Relaxed structures: amorphous Al50Ca41Si9 oxynitride with 17% N

A learned potential made each cell by melting and quenching, and DFT then relaxed it at 0 K.

A cell of the glass, with its volume free (Al21Ca18N9O44Si4), relaxed in r2SCAN+rVV10:
96
Lattice="10.768 0 0 0 10.768 0 0 0 10.768" pbc="T T T"
O 4.885 9.527 0.018
Ca 1.674 5.459 0.063
O 10.07 9.474 0.107
Ca 1.79 2.085 0.296
N 4.125 1.616 0.439
Si 8.8 8.513 0.387
O 0.019 3.711 0.621
O 7.501 9.385 0.821
N 5.101 4.125 0.89
Al 5.991 8.551 1.112
N 6.278 6.767 1.304
Ca 3.323 8.143 1.254
Al 0.521 10.201 1.396
O 9.22 7.54 1.617
O 8.726 4.885 1.771
Ca 5.964 0.368 1.908
Ca 9.262 1.503 1.938
Al 4.368 2.749 1.877
Si 10.254 4.4 2.018
Al 5.05 5.543 2.013
O 3.282 6.054 1.98
O 0.942 1.083 2.136
Al 7.936 6.429 2.081
O 1.647 9.083 2.093
O 0.645 5.595 2.301
O 2.569 3.333 2.564
O 5.164 9.113 2.625
O 10.029 10.114 2.712
Al 2.223 5.076 2.957
O 7.693 0.426 3.291
O 5.003 1.87 3.259
Al 1.134 2.325 3.336
Ca 0.084 7.84 3.341
N 10.354 3.317 3.354
Ca 2.514 10.428 3.73
N 5.237 5.129 3.803
O 7.776 6.572 3.798
Al 8.965 10.239 4.081
Al 6.873 5.253 4.571
O 1.933 1.645 4.695
Ca 3.758 2.964 4.698
O 2.509 5.136 4.679
Ca 5.989 8.502 4.656
O 8.981 8.624 4.827
O 7.807 3.766 4.919
Al 9.638 3.994 4.994
Al 4.115 5.829 5.022
O 1.416 8.806 4.956
Ca 7.001 1.503 5.072
O 10.037 5.763 5.131
O 9.257 0.529 5.485
Al 8.737 6.935 5.517
O 3.542 10.277 5.808
N 4.181 7.428 5.873
O 7.191 6.165 6.101
Al 2.789 8.639 6.051
O 6.314 10.17 6.264
O 5.182 2.126 6.429
O 4.838 4.793 6.531
N 10.177 3.292 6.614
Ca 10.491 9.326 6.588
Ca 1.241 4.81 6.654
Al 4.86 0.187 6.837
Ca 2.083 1.14 6.944
Al 9.73 1.534 6.876
O 2.895 3.189 7.026
Ca 7.439 4.099 7.236
O 9.156 7.519 7.234
Si 4.452 3.353 7.328
Al 4.489 6.451 7.459
O 1.815 8.55 7.583
N 0.115 0.538 7.915
O 8.149 1.914 7.94
O 2.856 5.986 7.895
Ca 7.106 8.585 8.027
N 4.067 0.36 8.421
O 5.662 6.91 8.613
Al 1.749 7.104 8.585
O 5.225 3.557 8.742
Al 9.344 6.524 8.679
O 0.294 6.082 8.79
O 8.472 5.014 8.924
O 8.498 10.221 8.862
Ca 10.016 3.433 9.165
Si 7.975 0.936 9.263
Ca 2.606 9.702 9.409
Al 10.312 10.766 9.559
O 2.622 3.757 9.934
O 8.496 7.561 9.859
Al 4.909 0.449 10.007
O 6.601 1 10.073
Ca 6.523 5.506 10.111
Al 4.273 3.292 10.248
O 2.228 7.581 10.177
O 9.236 1.398 10.289
O 1.094 0.098 10.529

A cell of the glass, with its volume free (Al23Ca18N9O47Si4), relaxed in r2SCAN+rVV10:
101
Lattice="10.9187 0 0 0 10.9187 0 0 0 10.9187" pbc="T T T"
O 4.031 0.934 0.179
Ca 10.133 2.664 0.175
Si 0.87 9.997 0.192
Al 2.381 1.654 0.314
O 6.451 9.724 0.389
Ca 3.176 7.317 0.671
Ca 8.72 10.081 0.761
Al 5.609 0.28 0.871
O 2.099 5.059 0.856
Ca 9.138 6.158 1.098
Ca 6.688 3.06 1.364
O 5.419 7.235 1.391
N 1.487 2.261 1.751
Ca 4.238 4.674 1.834
O 0.685 10.341 1.783
O 9.591 1.131 1.865
O 6.825 0.948 2.043
O 9.46 8.152 2.025
Al 1.214 4.098 2.132
N 10.37 4.389 2.16
O 4.635 10.783 2.417
Al 0.325 1.03 2.494
O 7.566 4.741 2.478
O 2.909 8.589 2.498
O 4.864 2.924 2.963
Al 8.31 1.034 3.069
Al 5.476 7.512 3.142
Al 9.033 4.001 3.25
Si 3.695 9.71 3.317
Al 8.469 8.397 3.421
Ca 0.661 8.622 3.411
O 4.284 6.249 3.487
O 2.181 4.376 3.639
N 7.961 10.22 3.605
Al 6.123 10.722 3.574
Ca 2.826 2.008 3.796
N 7.129 7.261 3.913
O 8.491 2.506 3.973
Al 7.18 5.48 4.056
N 5.102 9.102 4.128
O 0.41 1.207 4.231
O 2.685 10.576 4.235
Al 2.805 5.943 4.311
O 1.356 6.843 4.419
Al 5.477 2.767 4.594
O 8.849 5.099 4.719
O 6.202 1.122 4.778
O 9.598 8.592 4.856
Ca 0.141 5.109 5.08
N 6.072 4.484 5.17
Al 8.585 9.994 5.343
O 4.115 2.332 5.68
Al 10.626 1.429 5.796
Al 5.678 8.675 5.848
O 3.357 5.769 6.056
O 9.3 0.377 6.209
Si 5.131 5.351 6.325
Ca 8.435 7.175 6.264
O 7.234 9.379 6.274
O 10.474 3.107 6.403
Ca 8.17 3.613 6.462
O 5.637 6.952 6.472
Ca 2.63 10.611 6.467
Ca 6.075 0.525 7.019
O 4.657 9.607 6.975
O 0.81 1.053 7.218
Al 3.979 2.977 7.301
O 2.268 3.503 7.267
O 0.533 5.754 7.269
Al 2.23 5.255 7.435
N 4.9 4.503 7.741
Al 0.741 2.76 7.768
Ca 3.878 7.617 7.939
O 2.117 9.078 7.928
N 8.522 5.482 7.963
O 7.336 2.181 8.056
O 9.334 8.324 8.106
Ca 10.004 10.524 8.342
O 4.352 1.608 8.365
Al 10.256 5.106 8.552
Ca 0.668 7.815 8.972
O 2.469 5.861 9.09
Al 8.706 7.014 9.075
N 0.328 3.713 9.29
Ca 6.582 4.892 9.317
Ca 3.426 10.139 9.468
Si 7.674 1.927 9.611
O 8.869 0.869 9.871
O 10.138 6.315 9.935
O 4.587 8.178 9.907
Al 4.614 2.353 10.011
O 2.862 2.959 10.144
Al 1.903 4.453 10.087
O 7.393 7.112 10.255
O 1.428 0.451 10.374
O 6.27 1.415 10.362
O 8.061 3.309 10.423
O 10.443 9.545 10.359
O 5.22 3.83 10.837
O 1.935 8.848 10.761
Al 6.031 8.077 10.888

A cell of the glass, with its volume free (Al22Ca18N10O44Si4), relaxed in r2SCAN+rVV10:
98
Lattice="10.7881 0 0 0 10.7881 0 0 0 10.7881" pbc="T T T"
Al 8.594 6.145 0.025
Ca 10.042 1.363 0.051
O 6.128 3.999 0.059
O 5.379 7.92 0.2
Al 1.622 3.991 0.291
O 7.987 9.203 0.345
Al 4.788 2.932 0.496
O 3.343 3.875 0.475
O 1.211 5.639 0.531
N 10.672 9.864 0.609
O 2.698 10.317 0.711
O 7.999 2.051 0.86
O 5.778 10.479 0.944
O 0.861 2.608 1.145
Al 7.748 3.995 1.082
N 7.961 5.799 1.648
O 5.076 2.385 2.153
Al 5.478 0.694 2.268
Ca 0.565 7.153 2.293
Ca 5.07 8.59 2.416
Ca 8.86 9.673 2.42
Al 2.588 10.189 2.48
Al 8.132 1.857 2.608
O 9.717 1.198 2.826
Al 0.539 1.899 2.75
Si 7.06 6.583 2.823
O 7.18 8.225 2.842
O 7.828 3.511 2.939
O 5.387 6.266 2.867
O 2.322 8.509 3.047
O 4.207 10.662 3.119
O 1.651 0.677 3.215
O 6.989 0.678 3.328
O 9.948 8.347 3.897
Ca 5.641 4.134 4.004
O 1.161 5.657 4.015
O 0.54 3.057 4.115
O 3.138 3.926 4.365
N 7.561 6.172 4.415
Ca 3.438 1.612 4.454
Ca 9.253 4.603 4.465
Ca 3.376 6.563 4.488
Si 1.585 4.233 4.728
Al 8.85 7.449 4.944
O 4.887 8.222 5.042
Ca 1.084 9.081 5.04
Al 6.682 0.95 5.092
Al 6.254 7.119 5.402
O 2.923 10.518 5.507
N 6.034 2.563 5.598
O 5.15 5.787 5.927
O 8.235 1.021 5.987
Ca 10.392 1.793 6.024
O 9.981 6.527 5.951
Al 4.368 9.603 6.041
O 5.79 10.605 6.047
O 7.624 8.036 6.17
O 8.993 3.6 6.448
N 1.237 4.289 6.421
O 1.992 7.308 6.553
O 0.568 10.616 6.635
Al 7.554 2.655 6.655
Al 0.716 6.068 6.731
Al 2.302 0 7.248
Ca 7.639 9.949 7.295
O 2.599 1.772 7.456
Si 4.951 5.413 7.539
Ca 4.891 2.032 7.662
N 3.611 9.544 7.734
Al 2.344 3.559 7.755
Ca 8.773 6.948 7.895
N 4.015 4.142 8.031
Al 2.925 7.886 8.043
O 6.516 5.233 8.075
Al 10.587 10.569 8.245
O 4.333 6.784 8.256
O 7.072 2.505 8.393
O 0.155 6.004 8.423
O 9.989 1.425 8.538
Ca 10.111 3.76 8.464
N 9.487 9.179 8.528
O 6.41 9.539 9.137
O 1.428 10.635 9.066
Al 7.064 4.072 9.277
O 1.424 3.471 9.36
O 7.533 7.118 9.763
N 2.107 7.899 9.76
Al 0.767 6.67 9.936
Ca 4.319 9.748 9.995
Ca 2.47 1.537 10.078
O 4.69 1.627 10.056
N 8.653 4.433 10.146
Ca 6.873 0.78 10.159
Si 6.771 8.448 10.309
Al 9.549 8.928 10.322
Ca 4.163 6.023 10.448
Al 1.437 9.503 10.503
O 10.021 7.208 10.724

A cell of the glass, with its volume free (Al23Ca19N9O48Si4), relaxed in r2SCAN+rVV10:
103
Lattice="10.9905 0 0 0 10.9905 0 0 0 10.9905" pbc="T T T"
O 6.935 8.016 0.225
Ca 0.76 9.516 0.158
Al 6.1 1.264 0.335
O 4.32 2.054 0.276
Al 0.115 5.551 0.266
O 4.858 10.711 0.33
N 0.714 7.241 0.372
O 2.343 0.13 0.672
O 3.597 7.336 0.667
Ca 8.436 3.1 0.894
Ca 3.092 3.797 0.938
Al 8.431 8.398 1.003
Ca 5.691 6.583 1.268
Si 2.081 7.244 1.346
Ca 0.711 1.513 1.439
O 10.305 4.624 1.606
N 7.015 1.447 1.895
O 9.081 7.156 1.986
O 1.889 8.628 2.232
Ca 3.826 9.72 2.181
O 8.552 9.743 2.233
O 7.537 4.734 2.269
O 2.091 5.857 2.305
O 4.687 4.874 2.38
O 1.975 2.838 2.484
Al 8.343 0.514 2.685
Al 9.103 5.554 2.68
O 9.906 1.296 2.981
Ca 10.797 8.443 3.123
Al 6.141 4.336 3.274
O 6.289 8.172 3.293
Al 5.924 1.199 3.37
Al 3.424 5.52 3.419
O 4.43 0.302 3.64
Ca 0.659 4.229 3.631
Al 7.636 9.205 3.759
O 5.543 2.831 3.943
N 7.283 0.086 4.219
O 3.892 7.007 4.198
Ca 3.08 2.156 4.297
N 9.746 5.503 4.381
O 0.509 10.385 4.399
Al 10.641 0.933 4.596
Al 5.596 7.142 4.559
O 2.827 4.508 4.713
O 6.234 5.469 4.669
O 8.834 8.399 4.76
O 0.738 2.259 5.213
O 0.595 7.644 5.166
Al 9.872 7.012 5.416
Si 7.711 0.867 5.736
Al 0.93 9.319 5.765
N 9.385 0.715 5.893
Ca 4.65 10.585 5.898
Ca 2.469 6.309 5.981
O 5.673 8.211 5.99
O 7.359 2.459 6.069
Ca 5.301 3.766 6.107
Ca 8.667 4.49 6.152
O 4.026 1.732 6.323
N 2.477 9.77 6.666
O 6.809 0.003 6.838
Ca 8.193 8.975 6.918
Al 0.776 2.585 6.961
O 10.641 9.307 7.023
O 9.286 6.78 7.071
O 4.756 6.037 7.249
Al 10.192 10.97 7.313
Si 5.393 7.5 7.448
N 10.82 3.913 7.82
O 2.335 3.219 7.856
N 0.544 1.007 7.994
Al 3.779 2.149 7.998
O 1.957 6.946 8.019
Al 2.602 8.553 8.022
Al 2.015 10.894 8.18
O 5.144 3.194 8.325
O 6.745 7.865 8.264
O 4.307 8.308 8.429
Ca 7.405 1.606 8.477
O 7.71 4.416 8.493
O 8.958 10.772 8.499
Ca 10.869 7.445 8.715
Al 9.422 4.106 8.949
N 3.455 0.681 9.052
Al 1.23 3.814 9.125
O 1.643 9.441 9.191
Al 6.173 4.027 9.438
Ca 3.538 6.199 9.531
Al 10.757 1.559 9.616
Ca 7.764 6.533 9.607
O 9.279 2.52 9.7
Ca 5.825 9.384 9.847
O 9.806 5.471 10.015
O 5.67 5.492 10.22
Al 8.883 10.534 10.196
O 1.711 4.971 10.344
O 7.233 0.125 10.368
O 0.985 2.549 10.376
O 6.716 2.735 10.459
O 9.354 8.871 10.554
Si 3.584 0.668 10.751
O 10.299 0.376 10.882

A cell of the glass, with its volume free (Al22Ca18N10O44Si4), relaxed in r2SCAN+rVV10:
98
Lattice="10.7508 0 0 0 10.7508 0 0 0 10.7508" pbc="T T T"
O 4.316 3.37 0.087
Ca 4.678 1.114 0.152
Al 10.743 2.214 0.351
Al 7.104 2.834 0.37
O 7.15 4.58 0.522
O 5.269 9.728 0.521
Al 1.924 10.727 1.016
O 0.298 0.661 1.235
N 2.184 4.9 1.187
N 2.355 8.868 1.187
Al 0.388 5.042 1.267
Ca 7.041 6.801 1.421
O 4.832 7.13 1.374
O 8.585 8.494 1.61
Al 4.181 8.785 1.615
O 6.469 1.889 1.713
O 10.512 3.402 1.74
N 3.178 0.899 1.966
Ca 7.102 10.397 2.119
Ca 0.315 8.261 2.198
Ca 4.151 3.175 2.338
Ca 8.326 4.155 2.543
O 10.274 5.945 2.591
Ca 3.329 6.173 2.797
N 4.469 9.5 3.334
Ca 10.312 1.645 3.355
Si 3.353 0.15 3.469
O 5.977 4.154 3.471
O 7.726 6.191 3.471
Al 9.312 6.769 3.835
O 1.655 7.251 3.834
O 8.209 0.274 3.985
O 3.148 4.215 4.07
O 9.715 8.422 4.104
Ca 6.476 2.057 4.34
Ca 1.019 4.84 4.252
O 5.167 6.96 4.268
Al 6.3 5.602 4.384
N 2.017 10.339 4.436
O 4 1.425 4.472
O 8.678 3.206 4.569
Si 4.796 8.483 4.695
Al 9.068 9.794 4.933
N 1.041 2.457 5.038
Al 2.849 2.805 5.022
Al 1.85 8.552 4.971
O 9.811 5.846 5.293
Al 1.145 0.731 5.599
O 5.87 9.275 5.577
O 10.281 0.102 5.661
O 3.495 8.432 5.745
Al 8.724 4.48 5.822
N 7.089 5.257 6.008
Ca 8.797 1.66 6.44
O 0.826 8.172 6.39
Ca 4.012 0.045 6.509
O 8.368 9.34 6.508
N 6.435 1.149 6.605
O 1.445 5.441 6.577
Al 0.122 6.562 6.557
O 3.13 2.941 6.746
Al 6.802 10.127 6.779
O 4.611 5.699 7.011
O 1.705 0.535 7.319
O 9.329 3.699 7.273
Si 6.12 5.116 7.328
Ca 0.868 3.446 7.435
Al 3.798 4.232 7.608
Ca 2.893 7.054 7.56
Ca 10.596 9.778 7.819
O 5.513 3.633 7.87
O 9.848 6.465 7.982
Ca 7.808 7.623 7.954
Al 5.713 1.885 8.076
O 6.166 9.503 8.269
O 9.109 0.669 8.421
O 4.137 1.208 8.605
O 6.769 5.722 8.667
Al 2.338 1.164 8.877
O 3.01 4.854 9.01
O 1.394 7.793 9.16
Ca 8.749 4.601 9.342
O 4.04 8.053 9.417
Al 10.608 7.068 9.463
O 6.722 1.808 9.578
O 9.633 8.535 9.553
Si 8.328 1.1 9.739
N 1.414 2.506 9.823
Al 5.585 8.847 9.76
O 2.266 10.5 9.945
Al 2.527 8.687 10.128
O 7.035 7.909 10.169
Ca 4.921 5.587 10.319
Al 2.595 3.86 10.478
N 8.929 2.424 10.587
O 10.32 5.779 10.598
Al 8.416 8.904 10.701
O 7.988 10.585 10.697

A cell of the glass, with its volume free (Al23Ca19N9O48Si4), relaxed in r2SCAN+rVV10:
103
Lattice="10.9866 0 0 0 10.9866 0 0 0 10.9866" pbc="T T T"
O 4.837 5.778 0.166
O 10.845 0.261 0.367
O 3.655 10.458 0.351
O 8.39 6.739 0.477
Ca 10.1 5.393 0.59
O 5.968 8.205 0.62
O 4.972 2.02 0.661
O 2.119 4.285 0.656
Al 10.168 1.892 0.919
Al 7.732 8.255 1.013
Si 1.263 7.481 1.121
N 2.921 7.84 1.222
Al 4.643 7.123 1.303
O 0.126 8.613 1.439
Ca 2.755 1.539 1.594
Ca 6.946 1.77 1.702
Ca 4.679 4.152 1.775
Al 0.151 10.306 1.844
Al 3.286 9.55 1.872
O 0.558 2.06 2.138
O 9.056 2.476 2.165
O 6.949 4.205 2.216
O 0.749 6.326 2.16
O 1.835 10.487 2.296
Ca 1.065 4.201 2.671
O 8.034 8.235 2.742
O 4.985 6.416 2.837
O 6.959 10.822 2.855
Al 8.426 3.815 3.017
O 9.548 5.14 3.179
Ca 10.175 7.445 3.315
N 9.995 10.42 3.262
Ca 7.053 6.207 3.384
N 4.245 9.78 3.44
O 3.066 3.916 3.471
Al 8.227 9.847 3.455
Al 5.529 0.151 3.848
O 5.758 1.937 3.876
Ca 10.206 1.687 3.97
Ca 1.951 10.509 4.541
O 2.999 1.401 4.705
O 8.257 3.165 4.685
Ca 4.079 5.713 4.735
Al 2.493 3.044 4.934
Al 6.459 3.106 5.011
O 0.677 3.05 5.105
O 6.143 4.864 5.071
Al 10.137 10.02 5.055
O 0.12 8.516 5.208
Al 4.494 9.146 5.181
O 8.431 9.582 5.228
Ca 9.933 4.611 5.491
O 5.642 10.497 5.55
O 8.963 6.683 5.751
N 10.678 0.437 6.073
O 2.976 4.311 6.072
O 5.159 7.712 6.058
O 3.079 9.495 6.19
Ca 4.098 0.829 6.544
Al 10.265 7.598 6.484
O 5.899 2.512 6.622
Ca 7.017 6.187 6.735
Al 0.411 2.045 6.84
Ca 7.111 9.653 7.005
O 0.311 6.362 7.206
O 2.112 1.96 7.304
O 10.385 3.488 7.421
Al 2.976 4.657 7.741
Ca 1.843 8.463 7.729
O 10.295 8.918 7.745
Al 10.046 10.74 7.683
O 3.586 6.314 7.943
Al 4.773 7.65 7.881
Si 5.823 3.201 8.096
O 6.699 4.544 8.207
Al 10.956 4.988 8.304
O 8.44 10.842 8.399
O 4.186 3.441 8.458
O 10.773 1.069 8.619
N 6.521 7.773 8.594
Al 2.971 2.056 8.82
N 4.067 0.61 8.943
N 1.604 4.437 8.994
Ca 8.902 2.793 9.076
O 6.436 2.215 9.23
N 4.039 8.762 9.184
O 9.558 5.404 9.298
O 1.73 10.139 9.403
Si 3.369 10.227 9.719
Ca 9.746 7.792 9.769
Al 0.83 0.58 9.933
Al 5.781 8.881 9.931
Ca 6.826 5.843 10.096
Al 8.117 10.866 10.146
Al 5.338 1.126 10.168
Ca 2.88 6.151 10.21
O 6.34 10.607 10.212
N 1.971 1.939 10.314
Si 1.362 3.5 10.436
O 0.781 6.971 10.603
O 10.69 3.288 10.795
O 8.589 1.405 10.887
O 8.554 9.378 10.946
